Relaxed structures from a DFT study of anatase TiO2 with 1 Be for Ti and 1 W for Ti in 8 formula units; lowest arrangement found, stress-free

They can include metastable forms, forms that only their symmetry keeps from distorting, and reference structures, such as a clean host or a free molecule. Many lattices were held, and may come from another functional. Learned potentials proposed many of the starting structures, and made any amorphous part.

A crystal, started in the anatase structure (1 Be, 16 O, 6 Ti and 1 W atoms), loosely relaxed in PBEsol with the lattice free:
24
Lattice="3.7601 3.8276 0.0417 3.7693 -3.8367 -0.0505 0.0109 -0.1146 -9.4384" pbc="T T T"
Ti 3.753 -3.764 -9.422
Ti 3.749 0.001 -9.368
O 3.827 -1.961 -9.101
O 3.681 1.862 -9.045
O 3.927 -0.079 -7.483
O 7.372 -0.053 -7.481
Ti 3.781 1.894 -7.093
Ti 3.831 -1.959 -6.988
O 1.862 -1.811 -6.772
O 1.903 1.577 -6.663
O 3.685 -1.972 -5.158
Be 2.283 1.236 -5.159
O 3.754 1.766 -5.128
Ti 1.877 -1.877 -4.796
O 1.88 -0.002 -4.299
O 5.649 0.03 -4.268
O 5.562 1.898 -2.681
W 5.617 -0.199 -2.474
Ti 1.841 -0.153 -2.382
O 1.9 1.875 -2.44
O 3.711 -3.798 -2.066
O 3.767 -0.058 -2.029
O 5.619 0.154 -0.451
O 1.858 -0.011 -0.397

A crystal, started in the anatase structure (BeTi6WO16), loosely relaxed in PBEsol with the lattice free:
{"group": "P2", "cell": {"a": 5.336, "b": 5.353, "c": 9.401, "beta": 90.23}, "sites": [["Be", "1d", 0.5, 0.9193, 0.5], ["O", "2e", 0.0041, 0.5152, 0.7075], ["O", "2e", 0.0083, 0.0129, 0.2105], ["O", "2e", 0.2418, 0.2632, 0.5386], ["O", "2e", 0.2519, 0.7507, 0.4631], ["O", "2e", 0.2521, 0.2522, 0.9565], ["O", "2e", 0.2526, 0.757, 0.0416], ["O", "2e", 0.4873, 0.988, 0.6924], ["O", "2e", 0.4926, 0.494, 0.2103], ["Ti", "1a", 0, 0.0088, 0], ["Ti", "1c", 0.5, 0.5014, 0], ["Ti", "2e", 0.2589, 0.7656, 0.25], ["Ti", "2e", 0.2659, 0.2401, 0.7444], ["W", "1b", 0, 0.5005, 0.5]]}

A crystal, started in the anatase structure (1 Be, 16 O, 6 Ti and 1 W atoms), relaxed in PBEsol with the lattice free:
24
Lattice="3.7711 3.7923 -0.0179 3.7568 -3.7781 0.0061 0.0144 0.0296 -9.5649" pbc="T T T"
O 3.775 -1.954 -9.208
O 3.796 1.786 -9.19
O 3.703 -0.098 -7.659
O 3.823 3.719 -7.445
Ti 3.747 -2.06 -7.197
Ti 3.753 1.933 -7.231
O 5.639 1.773 -6.805
O 1.879 1.867 -6.803
O 3.755 -1.916 -5.196
O 3.759 1.76 -5.234
Ti 5.629 1.799 -4.853
Ti 1.885 1.834 -4.837
O 1.828 -0.079 -4.423
O 5.701 -0.068 -4.405
O 2.003 1.833 -2.843
O 5.524 1.819 -2.844
Ti 1.861 -0.128 -2.508
Ti 5.722 -0.105 -2.426
O 3.774 -3.645 -1.954
O 3.738 -0.185 -2.027
O 5.556 -0.082 -0.464
O 1.896 0.004 -0.463
Be 4.145 -3.275 -0.438
W 3.776 -0.026 -0.017

A crystal, started in the anatase structure (1 Be, 16 O, 6 Ti and 1 W atoms), relaxed in r2SCAN+rVV10 with the lattice free:
24
Lattice="3.7766 3.8006 -0.0142 3.7613 -3.7853 -0.0004 0.0182 0.0169 -9.5067" pbc="T T T"
O 3.772 -1.966 -9.164
O 3.81 1.785 -9.155
O 3.696 -0.101 -7.61
O 3.847 3.721 -7.381
Ti 3.75 -2.074 -7.165
Ti 3.756 1.938 -7.192
O 5.648 1.756 -6.775
O 1.881 1.88 -6.773
O 3.76 -1.921 -5.161
O 3.764 1.747 -5.202
Ti 1.887 1.83 -4.805
Ti 5.635 1.787 -4.824
O 1.823 -0.09 -4.403
O 5.72 -0.077 -4.382
O 2.023 1.826 -2.814
O 5.519 1.811 -2.813
Ti 1.867 -0.15 -2.492
Ti 5.741 -0.123 -2.401
O 3.745 -0.208 -2.022
O 3.782 -3.644 -1.949
Be 4.169 -3.248 -0.454
O 1.898 0.016 -0.452
O 5.559 -0.093 -0.445
W 3.779 -0.013 -0.015

A crystal, started in the anatase structure (1 Be, 16 O, 6 Ti and 1 W atoms), relaxed in LDA with the lattice free:
24
Lattice="3.7353 3.7544 -0.0143 3.7234 -3.7425 0.0048 0.0116 0.0233 -9.4835" pbc="T T T"
O 3.739 -1.946 -9.133
O 3.75 1.778 -9.124
O 3.665 -0.095 -7.59
O 3.806 3.681 -7.402
Ti 3.721 1.906 -7.174
Ti 3.715 -2.04 -7.14
O 5.589 1.744 -6.751
O 1.863 1.859 -6.748
O 3.722 -1.895 -5.153
O 3.726 1.733 -5.191
Ti 1.871 1.812 -4.796
Ti 5.58 1.782 -4.807
O 1.803 -0.08 -4.388
O 5.659 -0.071 -4.366
O 1.984 1.808 -2.814
O 5.468 1.798 -2.815
Ti 1.83 -0.114 -2.476
Ti 5.664 -0.097 -2.405
O 3.706 -0.187 -2.009
O 3.736 -3.614 -1.932
O 1.866 -0.011 -0.451
Be 4.071 -3.296 -0.401
O 5.524 -0.077 -0.45
W 3.742 -0.028 -0.02
